Relaxed structures from a DFT study of interstitial H in amorphous In-Ga-Zn oxide (In:Ga:Zn = 3:1:1)

They can include metastable forms and reference structures, such as a clean host or a free molecule. Learned potentials proposed many of the starting structures, and made any amorphous part.

A periodic cell (Ga14HIn42O98Zn14, charge -1), relaxed in r2SCAN:
169
Lattice="13.011 0 0 0 13.011 0 0 0 13.011" pbc="T T T"
Zn 1.056 8.153 0.135
O 5.078 9.733 0.177
In 6.216 0.82 0.39
In 1.367 2.877 0.42
O 12.556 9.385 0.545
O 2.581 4.678 0.714
In 11.179 3.391 0.863
Zn 6.669 8.763 0.87
Ga 3.623 10.767 0.866
O 12.868 0.321 1.03
In 4.37 3.531 0.981
In 8.841 11.321 0.957
O 6.206 5.11 1.109
In 0.286 11.315 1.202
In 7.59 3.505 1.302
Zn 10.946 8.664 1.371
O 9.458 4.595 1.508
O 2.272 11.85 1.518
O 4.918 12.339 1.537
O 10.086 1.682 1.556
O 5.843 2.351 1.791
O 10.764 11.408 1.763
O 7.705 12.91 1.768
O 12.964 3.184 1.883
O 1.328 7.552 1.939
O 8.11 9.571 1.867
O 2.71 2.236 2.001
Zn 11.354 0.355 2.149
In 2.221 5.83 2.46
O 5.931 7.756 2.53
O 3.444 9.646 2.51
In 3.251 0.3 2.61
Ga 5.793 5.943 2.743
O 4.126 5.069 2.912
Zn 8.866 1.232 2.984
O 0.131 10.51 3.135
O 10.554 8.722 3.207
O 7.966 3.156 3.281
In 6.313 12.258 3.258
In 1.653 9.039 3.448
Ga 4.877 9.008 3.396
In 1.148 2.597 3.593
In 10.97 10.742 3.727
In 9.661 4.372 3.84
O 11.492 5.338 3.836
In 8.227 8.87 3.796
O 1.537 4.585 3.921
O 6.104 10.297 3.932
O 8.816 6.649 4.024
O 11.762 12.838 4.013
O 4.719 0.281 4.141
O 1.698 0.54 4.17
Zn 10.72 7.099 4.217
O 6.164 5.382 4.45
O 8.982 10.81 4.393
O 7.78 0.342 4.481
O 9.965 2.254 4.498
O 1.678 7.274 4.652
In 0.569 11.868 4.832
In 4.372 4.33 4.937
In 0.197 5.707 5.056
O 4.376 8.534 5.104
In 7.716 2.356 5.198
O 3.163 2.594 5.224
O 1.564 10.087 5.342
O 0.032 2.553 5.49
In 11.363 1.191 5.579
Ga 4.492 1.282 5.623
In 7.606 6.246 5.746
O 7.375 8.415 5.699
O 11.822 10.624 5.7
Ga 8.327 11.909 5.722
O 8.589 4.3 5.756
O 11.937 7.331 5.758
O 5.705 2.681 5.96
In 5.675 9.856 6.109
In 2.991 7.562 6.319
In 1.715 1.411 6.368
In 0.044 9.01 6.352
O 6.61 11.762 6.398
O 3.662 5.518 6.452
O 9.904 12.812 6.518
O 0.188 0.006 6.696
O 3.538 0.403 6.957
O 0.759 5.199 6.975
O 10.979 4.86 7.096
Ga 10.707 11.124 7.07
O 8.98 10.576 7.215
O 8.043 2.155 7.26
Ga 9.511 3.769 7.297
O 9.021 6.804 7.38
O 10.809 2.268 7.462
In 12.561 3.587 7.514
O 6.552 5.471 7.476
O 1.414 8.132 7.579
O 4.018 10.37 7.591
In 11.148 6.812 7.728
In 8.331 8.734 7.779
O 11.313 8.971 7.835
In 2.524 4.575 7.93
O 1.499 2.702 8.036
In 6.452 3.39 7.962
O 4.301 7.558 8.008
O 6.39 9.43 8.095
In 9.387 0.948 8.32
Zn 6.805 11.368 8.327
Ga 3.656 12.063 8.263
Ga 5.046 5.977 8.492
O 11.534 11.561 8.661
Zn 0.213 12.593 8.66
O 4.527 4.138 8.77
O 8.573 4.086 8.884
Ga 4.567 9.136 8.927
O 7.96 12.756 9.12
O 2.037 12.024 9.195
In 8.034 6.006 9.342
O 5.2 12.184 9.338
Ga 11.594 9.833 9.402
O 12.264 6.727 9.479
O 12.437 3.645 9.631
O 2.399 5.822 9.594
In 1.233 7.665 9.608
O 8.841 7.86 9.721
H 7.879 10.403 9.789
O 6.36 2.519 9.934
Zn 6.349 0.613 9.952
O 6.076 6.351 9.976
O 12.779 0.844 10.119
O 3.341 1.842 10.065
O 2.912 8.968 10.13
In 1.299 2.347 10.152
O 9.513 1.724 10.298
Zn 11.315 2.284 10.341
O 0.159 9.499 10.283
O 5.351 9.231 10.618
Ga 4.663 2.962 10.653
Zn 8.184 3.139 10.807
O 10.395 10.036 10.814
In 8.769 11.679 10.781
In 1.903 10.755 10.906
In 12.607 5.312 10.971
O 8.077 5.029 11.472
In 5.694 11.029 11.527
O 1.225 3.962 11.57
In 8.768 8.685 11.571
Zn 3.346 0.574 11.651
In 2.737 5.548 11.697
O 1.004 6.847 11.724
O 6.758 12.771 11.676
O 4.597 4.399 11.806
Ga 3.947 8.695 11.825
Zn 11.949 10.126 11.926
O 3.651 11.722 11.904
In 6.058 6 12.038
O 0.221 11.644 11.986
Ga 12.833 0.481 12.137
O 1.546 1.287 12.11
O 11.587 1.966 12.278
O 7.804 10.368 12.313
O 4.631 1.866 12.392
O 11.172 4.902 12.395
O 4.158 6.982 12.36
O 9.802 12.403 12.358
Zn 9.613 1.26 12.562
O 7.916 2.275 12.664
O 7.489 7.382 12.733
O 2.44 9.533 12.72
O 10.229 7.821 12.848
In 9.373 5.945 12.881

A periodic cell (Ga14HIn42O98Zn14, charge -1), relaxed in HSE06:
169
Lattice="13.011 0 0 0 13.011 0 0 0 13.011" pbc="T T T"
Zn 1.073 8.145 0.144
O 5.074 9.737 0.175
In 6.214 0.819 0.399
In 1.386 2.895 0.419
O 12.569 9.388 0.538
O 2.615 4.674 0.704
In 11.183 3.363 0.849
Zn 6.667 8.745 0.882
Ga 3.626 10.762 0.871
O 12.854 0.273 1.015
In 4.386 3.524 0.96
In 8.811 11.309 0.973
O 6.196 5.103 1.112
In 0.322 11.299 1.188
In 7.592 3.512 1.306
Zn 10.963 8.668 1.369
O 9.468 4.575 1.495
O 2.287 11.857 1.513
O 4.913 12.358 1.545
O 10.095 1.669 1.567
O 5.852 2.362 1.773
O 10.72 11.386 1.781
O 7.684 12.899 1.779
O 12.965 3.152 1.858
O 8.08 9.575 1.904
O 2.71 2.241 1.998
O 1.367 7.55 1.953
Zn 11.35 0.314 2.138
In 2.232 5.816 2.438
O 5.874 7.753 2.52
O 3.437 9.658 2.524
In 3.242 0.311 2.607
Ga 5.774 5.946 2.741
O 4.115 5.078 2.942
Zn 8.852 1.225 2.981
O 0.144 10.52 3.123
O 10.576 8.719 3.208
O 7.977 3.15 3.281
In 6.29 12.27 3.269
Ga 4.87 9.02 3.41
In 1.656 9.049 3.458
In 1.141 2.607 3.588
In 10.984 10.732 3.731
In 9.677 4.334 3.846
In 8.256 8.872 3.816
O 1.473 4.606 3.869
O 11.471 5.326 3.868
O 6.074 10.323 3.945
O 8.807 6.687 4.036
O 11.758 12.831 4.024
O 4.708 0.312 4.131
O 1.691 0.556 4.159
Zn 10.713 7.093 4.226
O 6.173 5.388 4.441
O 9.008 10.793 4.419
O 7.771 0.339 4.488
O 9.956 2.239 4.508
O 1.639 7.316 4.691
In 0.565 11.882 4.83
In 4.399 4.343 4.954
In 0.196 5.725 5.055
O 4.37 8.548 5.118
In 7.72 2.353 5.198
O 3.158 2.625 5.23
O 1.543 10.107 5.335
O 0.024 2.545 5.482
In 11.361 1.188 5.579
Ga 4.475 1.306 5.614
O 8.605 4.304 5.746
In 7.613 6.252 5.74
O 7.37 8.42 5.698
O 11.827 10.614 5.701
Ga 8.339 11.902 5.723
O 11.932 7.326 5.771
O 5.709 2.687 5.95
In 5.685 9.855 6.11
In 2.991 7.57 6.324
In 0.054 8.998 6.341
In 1.708 1.433 6.362
O 3.633 5.527 6.432
O 6.63 11.745 6.397
O 9.904 12.809 6.531
O 0.201 0.019 6.687
O 3.526 0.418 6.941
O 0.752 5.171 6.95
Ga 10.717 11.12 7.068
O 10.972 4.867 7.164
O 9.001 10.561 7.231
O 8.028 2.164 7.254
Ga 9.505 3.777 7.299
O 6.543 5.472 7.444
O 9.015 6.82 7.392
O 10.798 2.273 7.45
In 12.553 3.589 7.523
O 1.416 8.133 7.579
O 4.032 10.381 7.588
In 11.146 6.823 7.736
In 8.319 8.739 7.786
O 11.341 8.958 7.839
In 2.517 4.588 7.919
O 1.498 2.716 8.033
In 6.451 3.406 7.958
O 4.293 7.552 8.019
O 6.388 9.431 8.094
Ga 3.659 12.075 8.247
In 9.366 0.962 8.311
Zn 6.787 11.383 8.326
Ga 5.064 5.981 8.483
O 11.559 11.546 8.649
O 4.527 4.156 8.746
Zn 0.228 12.59 8.653
O 8.538 4.099 8.864
Ga 4.561 9.142 8.918
O 7.984 12.743 9.138
O 2.049 12.011 9.186
In 8.05 6.013 9.346
O 5.199 12.212 9.315
Ga 11.6 9.83 9.397
O 12.272 6.714 9.482
O 12.452 3.638 9.639
O 2.366 5.808 9.59
In 1.228 7.662 9.604
O 8.828 7.866 9.73
H 7.855 10.382 9.822
O 6.35 2.518 9.92
Zn 6.373 0.606 9.965
O 6.099 6.329 9.967
O 12.808 0.848 10.121
O 3.328 1.868 10.078
O 2.902 8.963 10.127
In 1.299 2.364 10.152
O 9.516 1.75 10.267
Zn 11.33 2.265 10.343
O 0.164 9.495 10.28
O 5.328 9.256 10.611
Ga 4.668 2.96 10.654
Zn 8.181 3.141 10.806
O 10.405 10.027 10.814
In 8.762 11.643 10.79
In 1.917 10.751 10.892
In 12.621 5.309 10.97
O 8.102 5.038 11.47
In 5.686 11.026 11.542
O 1.232 3.969 11.577
In 8.771 8.67 11.583
Zn 3.341 0.583 11.658
In 2.744 5.549 11.678
O 1.015 6.838 11.727
O 6.736 12.759 11.695
O 4.606 4.403 11.793
Ga 3.943 8.7 11.817
Zn 11.978 10.127 11.909
O 3.65 11.723 11.891
In 6.064 6.003 12.028
O 0.249 11.642 11.973
Ga 12.853 0.476 12.136
O 1.544 1.307 12.123
O 11.573 1.935 12.278
O 4.165 6.98 12.317
O 7.808 10.341 12.331
O 4.64 1.871 12.392
O 11.197 4.89 12.4
O 9.752 12.387 12.368
Zn 9.605 1.244 12.572
O 7.92 2.282 12.675
O 7.48 7.374 12.728
O 2.449 9.535 12.717
In 9.397 5.921 12.877
O 10.207 7.803 12.868

A periodic cell (Ga14HIn42O98Zn14, charge -1), relaxed in r2SCAN:
169
Lattice="13.011 0 0 0 13.011 0 0 0 13.011" pbc="T T T"
Zn 1.022 8.198 0.081
O 5.133 9.758 0.178
In 1.323 2.856 0.418
O 12.545 9.476 0.369
In 6.109 0.853 0.515
O 2.522 4.684 0.724
O 12.701 0.19 0.915
In 11.159 3.386 0.895
Zn 6.541 8.63 0.914
Ga 3.653 10.789 0.853
In 8.616 11.322 0.879
In 4.301 3.552 1.058
O 6.178 5.121 1.128
In 0.363 11.282 1.15
Zn 10.885 8.995 1.276
In 7.556 3.521 1.379
O 10.056 1.684 1.6
O 9.445 4.585 1.554
O 2.291 11.838 1.567
O 4.875 12.323 1.615
O 10.573 11.192 1.734
O 7.961 9.578 1.781
O 7.617 12.929 1.837
O 5.783 2.397 1.889
O 12.94 3.143 1.898
O 1.25 7.544 1.883
Zn 11.182 0.162 2.01
O 2.65 2.218 2.041
In 2.156 5.843 2.485
O 3.415 9.591 2.485
O 5.91 7.734 2.61
In 3.229 0.297 2.676
Ga 5.749 5.918 2.765
O 4.073 5.065 2.917
Zn 8.834 1.219 3.008
O 0.065 10.472 3.096
O 10.457 8.709 3.152
O 7.95 3.126 3.344
In 6.282 12.24 3.329
In 1.596 9.012 3.408
Ga 4.827 9.009 3.428
In 1.09 2.564 3.611
In 8.176 8.826 3.736
In 10.894 10.708 3.765
In 9.654 4.316 3.909
O 1.503 4.55 3.931
O 11.478 5.308 3.865
O 11.692 12.773 3.943
O 8.791 6.605 4.031
O 6.073 10.272 3.956
Zn 10.721 7.076 4.068
O 4.693 0.267 4.202
O 1.655 0.503 4.207
O 8.897 10.737 4.383
O 7.769 0.316 4.503
O 6.124 5.331 4.457
O 9.951 2.227 4.553
O 1.712 7.218 4.575
In 0.498 11.83 4.806
In 4.34 4.289 4.94
In 0.197 5.7 5.062
O 4.354 8.551 5.141
In 7.724 2.285 5.275
O 3.144 2.569 5.27
O 1.506 10.045 5.314
O 0.009 2.483 5.512
In 11.334 1.097 5.576
Ga 4.486 1.277 5.679
In 7.579 6.181 5.738
O 11.932 7.365 5.699
O 7.335 8.369 5.692
Ga 8.335 11.872 5.715
O 8.551 4.227 5.823
O 11.754 10.634 5.78
O 5.713 2.652 6.013
In 5.679 9.851 6.133
In 2.978 7.55 6.298
In 1.687 1.341 6.399
O 3.599 5.514 6.408
In 0.004 9.048 6.404
O 6.602 11.762 6.384
O 9.867 12.742 6.444
O 0.145 12.947 6.711
O 3.528 0.396 6.992
O 10.935 4.765 7.047
O 0.685 5.207 7.012
O 8.917 10.554 7.253
Ga 10.682 11.016 7.273
O 8.06 2.035 7.365
Ga 9.488 3.635 7.35
O 9.014 6.761 7.359
O 10.819 2.192 7.493
In 12.539 3.525 7.506
O 6.558 5.442 7.477
In 11.113 6.724 7.545
O 1.375 8.059 7.554
O 4.061 10.366 7.625
In 8.319 8.681 7.699
In 2.511 4.557 7.902
O 11.271 9.066 7.871
O 1.482 2.698 8.046
In 6.447 3.349 8.008
O 4.314 7.546 8.004
O 6.452 9.466 8.156
In 9.501 0.734 8.342
Zn 6.824 11.421 8.296
Ga 3.686 12.07 8.295
Ga 5.063 5.955 8.486
O 4.508 4.145 8.726
Zn 0.055 12.591 8.698
O 11.073 12.021 8.786
O 8.549 4.069 8.911
Ga 4.66 9.117 8.934
O 2.008 12.007 9.136
O 5.277 12.214 9.332
O 8.119 12.46 9.331
In 8.068 6.011 9.354
O 11.942 6.928 9.518
O 12.341 3.791 9.614
O 2.364 5.797 9.583
In 1.408 7.689 9.598
O 8.869 7.901 9.691
Ga 11.533 8.775 9.668
O 12.789 0.967 10.042
O 6.349 2.473 9.98
O 6.1 6.356 9.963
Zn 6.581 0.56 10.056
O 3.353 1.785 10.114
O 3.017 8.968 10.112
In 1.339 2.355 10.169
O 0.201 9.41 10.188
O 9.498 1.692 10.281
Zn 11.288 2.359 10.335
O 5.425 9.226 10.638
In 9.588 11.762 10.698
Ga 4.677 2.844 10.784
Zn 8.188 3.156 10.808
O 10.498 9.802 10.81
In 2.064 10.745 10.841
In 12.583 5.353 10.993
H 11.446 12.299 11.354
O 8.131 5.08 11.464
In 5.803 11.057 11.487
O 1.208 3.974 11.556
In 8.703 8.65 11.6
In 2.732 5.526 11.703
O 0.982 6.863 11.651
Zn 12.156 10.4 11.69
Zn 3.264 0.542 11.752
O 4.59 4.382 11.794
O 6.575 12.883 11.83
Ga 4.036 8.697 11.861
O 7.943 10.516 11.864
O 3.72 11.711 11.928
Ga 12.709 0.403 12.025
In 6.063 5.942 12.016
O 0.598 11.659 11.968
O 1.454 1.279 12.117
O 11.535 2.033 12.267
O 4.171 6.958 12.336
O 4.482 1.901 12.531
O 11.208 4.97 12.472
Zn 9.542 1.397 12.581
O 9.519 12.56 12.559
O 7.843 2.388 12.683
O 7.418 7.375 12.737
O 2.508 9.491 12.706
O 10.146 7.856 12.913
In 9.386 5.957 12.954

A periodic cell (Ga14HIn42O98Zn14, charge -1), relaxed in HSE06:
169
Lattice="13.011 0 0 0 13.011 0 0 0 13.011" pbc="T T T"
Zn 1.022 8.203 0.074
O 5.127 9.765 0.184
O 12.544 9.496 0.34
In 1.358 2.893 0.432
In 6.114 0.851 0.526
O 2.565 4.694 0.726
O 12.694 0.151 0.904
In 11.167 3.352 0.87
Zn 6.542 8.625 0.929
Ga 3.653 10.8 0.852
In 8.616 11.306 0.895
In 4.324 3.557 1.068
O 6.169 5.113 1.137
In 0.394 11.271 1.131
Zn 10.911 8.965 1.267
In 7.566 3.534 1.385
O 9.467 4.564 1.537
O 2.301 11.865 1.546
O 10.07 1.668 1.616
O 4.87 12.346 1.623
O 7.947 9.581 1.813
O 10.55 11.203 1.757
O 7.601 12.905 1.842
O 5.807 2.407 1.876
O 12.938 3.108 1.875
O 1.285 7.55 1.881
Zn 11.197 0.142 2.02
O 2.657 2.232 2.054
In 2.171 5.848 2.481
O 3.402 9.629 2.503
O 5.834 7.734 2.592
In 3.22 0.309 2.675
Ga 5.732 5.925 2.765
Zn 8.813 1.189 2.996
O 4.065 5.068 2.952
O 10.528 8.711 3.142
O 0.095 10.49 3.078
O 7.982 3.106 3.34
In 6.259 12.249 3.338
In 1.597 9.019 3.41
Ga 4.812 9.029 3.437
In 1.083 2.573 3.608
In 8.181 8.846 3.762
In 10.919 10.694 3.762
In 9.715 4.208 3.915
O 1.423 4.571 3.871
O 11.44 5.299 3.913
O 8.749 6.73 4.03
O 6.057 10.289 3.962
O 11.707 12.758 3.964
Zn 10.688 7.073 4.08
O 4.683 0.294 4.194
O 1.655 0.517 4.203
O 6.145 5.331 4.443
O 8.932 10.719 4.404
O 7.756 0.307 4.506
O 9.956 2.173 4.568
O 1.693 7.238 4.585
In 0.506 11.836 4.807
In 4.38 4.303 4.967
In 0.195 5.718 5.061
O 4.331 8.581 5.148
In 7.737 2.274 5.277
O 3.151 2.606 5.282
O 1.48 10.049 5.31
O 0.005 2.476 5.505
In 11.348 1.071 5.596
Ga 4.475 1.299 5.671
In 7.597 6.19 5.719
O 11.927 7.354 5.714
O 7.299 8.382 5.714
Ga 8.344 11.858 5.715
O 8.595 4.231 5.794
O 11.761 10.625 5.784
O 5.729 2.65 6.006
In 5.675 9.853 6.139
In 2.973 7.559 6.296
In 1.685 1.364 6.394
O 3.575 5.529 6.387
In 0.002 9.038 6.398
O 6.618 11.742 6.382
O 9.858 12.738 6.455
O 0.16 12.96 6.705
O 3.517 0.411 6.977
O 0.686 5.173 6.981
O 10.926 4.77 7.154
O 9.005 6.782 7.349
O 8.93 10.532 7.259
Ga 10.687 11.001 7.274
O 8.069 2.052 7.358
Ga 9.479 3.629 7.358
O 6.557 5.44 7.435
O 10.823 2.188 7.489
In 12.536 3.526 7.517
In 11.091 6.742 7.551
O 1.372 8.055 7.551
O 4.064 10.38 7.622
In 8.283 8.683 7.7
In 2.507 4.565 7.889
O 11.3 9.057 7.876
O 1.48 2.704 8.048
In 6.444 3.359 8.008
O 4.302 7.549 8.011
O 6.437 9.477 8.165
In 9.504 0.728 8.343
Zn 6.814 11.43 8.297
Ga 3.686 12.084 8.281
Ga 5.076 5.961 8.453
O 4.505 4.165 8.67
Zn 0.062 12.589 8.701
O 11.085 12.019 8.769
O 8.506 4.077 8.896
Ga 4.648 9.13 8.93
O 2.018 12 9.13
In 8.064 6.008 9.348
O 5.274 12.242 9.305
O 8.136 12.451 9.34
O 11.925 6.918 9.522
O 12.388 3.759 9.635
O 2.322 5.784 9.575
In 1.421 7.697 9.593
O 8.812 7.894 9.686
Ga 11.555 8.768 9.672
O 6.104 6.321 9.944
O 6.334 2.472 9.972
Zn 6.581 0.552 10.059
O 12.813 0.949 10.08
O 3.336 1.82 10.14
O 3.007 8.977 10.109
In 1.33 2.38 10.178
O 0.206 9.406 10.199
O 9.497 1.715 10.25
Zn 11.298 2.336 10.341
O 5.398 9.257 10.636
In 9.576 11.718 10.704
Ga 4.685 2.833 10.814
Zn 8.181 3.155 10.809
O 10.475 9.759 10.791
In 2.074 10.754 10.835
In 12.603 5.352 10.982
H 11.427 12.193 11.34
O 8.144 5.09 11.464
In 5.806 11.05 11.518
O 1.221 3.989 11.576
O 0.989 6.86 11.642
In 8.692 8.623 11.596
In 2.741 5.529 11.686
Zn 12.139 10.45 11.669
Zn 3.261 0.553 11.767
O 4.598 4.39 11.785
O 6.543 12.883 11.836
Ga 4.031 8.709 11.86
O 7.937 10.484 11.884
O 3.722 11.716 11.922
Ga 12.756 0.416 12.04
In 6.061 5.951 12
O 0.626 11.682 11.955
O 1.465 1.318 12.144
O 11.516 1.99 12.268
O 4.17 6.962 12.292
O 4.494 1.91 12.549
O 11.233 4.943 12.457
O 9.473 12.537 12.544
Zn 9.534 1.366 12.599
O 7.86 2.399 12.697
O 7.389 7.38 12.723
O 2.511 9.502 12.705
In 9.419 5.923 12.936
O 10.116 7.83 12.922

A periodic cell (Ga14HIn42O98Zn14, charge -1), relaxed in r2SCAN:
169
Lattice="13.011 0 0 0 13.011 0 0 0 13.011" pbc="T T T"
Zn 1.091 8.138 0.154
O 5.126 9.765 0.194
In 6.179 0.85 0.435
In 1.365 2.874 0.426
O 12.587 9.367 0.558
O 2.571 4.679 0.748
In 8.848 11.349 0.846
In 11.164 3.37 0.872
Zn 6.627 8.711 0.902
Ga 3.641 10.801 0.867
In 4.352 3.528 1.014
O 12.849 0.303 1.054
O 6.202 5.115 1.133
In 0.289 11.304 1.221
In 7.576 3.512 1.356
Zn 10.956 8.694 1.37
O 9.458 4.586 1.538
O 10.079 1.664 1.577
O 2.27 11.842 1.56
O 4.91 12.339 1.574
O 8.116 9.599 1.748
O 10.744 11.356 1.775
O 7.695 12.882 1.763
O 5.822 2.365 1.86
O 12.954 3.192 1.883
O 2.677 2.223 2.033
O 1.328 7.529 1.957
Zn 11.321 0.303 2.157
In 2.202 5.806 2.512
O 3.441 9.621 2.495
In 3.251 0.299 2.649
O 5.968 7.73 2.569
Ga 5.792 5.915 2.778
Zn 8.858 1.189 2.991
O 4.117 5.072 2.958
O 0.124 10.482 3.149
O 10.527 8.696 3.197
O 7.993 3.11 3.312
In 6.324 12.22 3.28
Ga 4.866 8.987 3.38
In 1.653 9.017 3.457
In 1.086 2.559 3.587
In 8.192 8.851 3.73
In 10.95 10.711 3.738
O 11.49 5.31 3.844
In 9.701 4.295 3.875
O 6.151 10.223 3.88
O 1.536 4.532 3.961
O 8.78 6.684 4.017
O 11.745 12.806 4.037
O 4.729 0.246 4.172
O 1.691 0.525 4.2
Zn 10.7 7.069 4.202
O 8.965 10.738 4.417
O 7.799 0.306 4.502
O 9.983 2.208 4.54
O 6.172 5.325 4.474
O 1.679 7.232 4.659
In 0.553 11.836 4.844
In 4.374 4.308 4.976
In 0.193 5.658 5.083
O 4.364 8.5 5.084
In 7.762 2.326 5.235
O 3.215 2.568 5.282
O 1.552 10.048 5.358
O 0.023 2.523 5.507
In 11.356 1.137 5.649
Ga 4.518 1.239 5.664
O 7.372 8.386 5.723
O 11.799 10.572 5.706
Ga 8.328 11.852 5.736
O 8.624 4.287 5.773
In 7.627 6.206 5.757
O 11.93 7.273 5.75
O 5.768 2.587 6.056
In 5.694 9.753 6.107
In 2.986 7.55 6.329
O 6.561 11.682 6.293
In 1.724 1.387 6.363
In 0.022 8.962 6.352
O 3.65 5.501 6.49
O 9.893 12.764 6.547
O 0.192 12.993 6.701
O 3.534 0.353 6.979
O 0.727 5.16 7.018
O 10.968 4.768 7.129
Ga 10.712 11.095 7.093
O 8.18 2.178 7.294
O 8.968 10.591 7.286
Ga 9.51 3.664 7.356
O 9.033 6.768 7.402
In 12.555 3.508 7.545
O 6.527 5.46 7.473
O 10.838 2.156 7.579
O 1.408 8.106 7.588
O 4.059 10.33 7.589
H 6.984 0.614 7.692
In 11.17 6.72 7.728
In 8.368 8.711 7.732
O 11.284 8.867 7.825
In 6.51 3.398 8.012
In 2.502 4.545 7.956
O 4.367 7.579 7.968
O 1.507 2.657 8.057
O 6.457 9.47 8.175
Zn 6.562 11.383 8.266
Ga 3.588 11.997 8.263
O 7.295 0.165 8.492
In 9.394 0.757 8.499
Ga 5.013 5.957 8.49
O 11.679 11.401 8.619
Zn 0.21 12.582 8.671
O 4.509 4.112 8.787
O 8.536 4.112 8.915
Ga 4.595 9.115 8.963
O 2.004 11.975 9.209
In 8.012 6.039 9.346
Ga 11.672 9.696 9.382
O 5.062 12.096 9.437
O 12.281 6.708 9.496
O 2.484 5.842 9.598
In 1.275 7.636 9.623
O 12.455 3.624 9.664
O 8.759 7.924 9.717
Zn 6.075 0.649 10.043
O 6.321 2.555 9.985
O 6.044 6.33 9.979
O 12.743 0.818 10.133
O 3.349 1.817 10.103
O 2.957 8.958 10.139
In 1.287 2.308 10.177
Zn 11.287 2.281 10.348
O 0.216 9.436 10.316
O 9.449 1.805 10.379
Ga 4.612 3.035 10.63
O 5.393 9.23 10.649
In 9.203 11.787 10.59
O 10.473 9.951 10.79
Zn 8.124 3.18 10.861
In 1.933 10.745 10.939
In 12.617 5.293 10.996
O 8.066 5.068 11.503
In 5.753 11.049 11.533
O 1.264 3.958 11.57
In 8.793 8.685 11.597
Zn 3.34 0.582 11.73
In 2.751 5.562 11.734
O 1.02 6.833 11.737
O 6.663 12.868 11.687
O 4.592 4.424 11.828
Ga 3.988 8.707 11.848
Zn 12.013 10.08 11.918
In 6.064 6.008 12.05
O 7.934 10.528 11.955
O 0.238 11.628 12.001
O 3.657 11.723 11.967
O 1.516 1.269 12.127
Ga 12.794 0.46 12.161
O 11.594 1.977 12.287
O 11.179 4.902 12.421
O 4.177 6.999 12.405
O 9.946 12.433 12.402
O 4.568 1.912 12.468
Zn 9.572 1.275 12.561
O 7.884 2.293 12.719
O 7.483 7.412 12.737
O 2.47 9.521 12.732
In 9.383 5.938 12.916
O 10.239 7.81 12.86
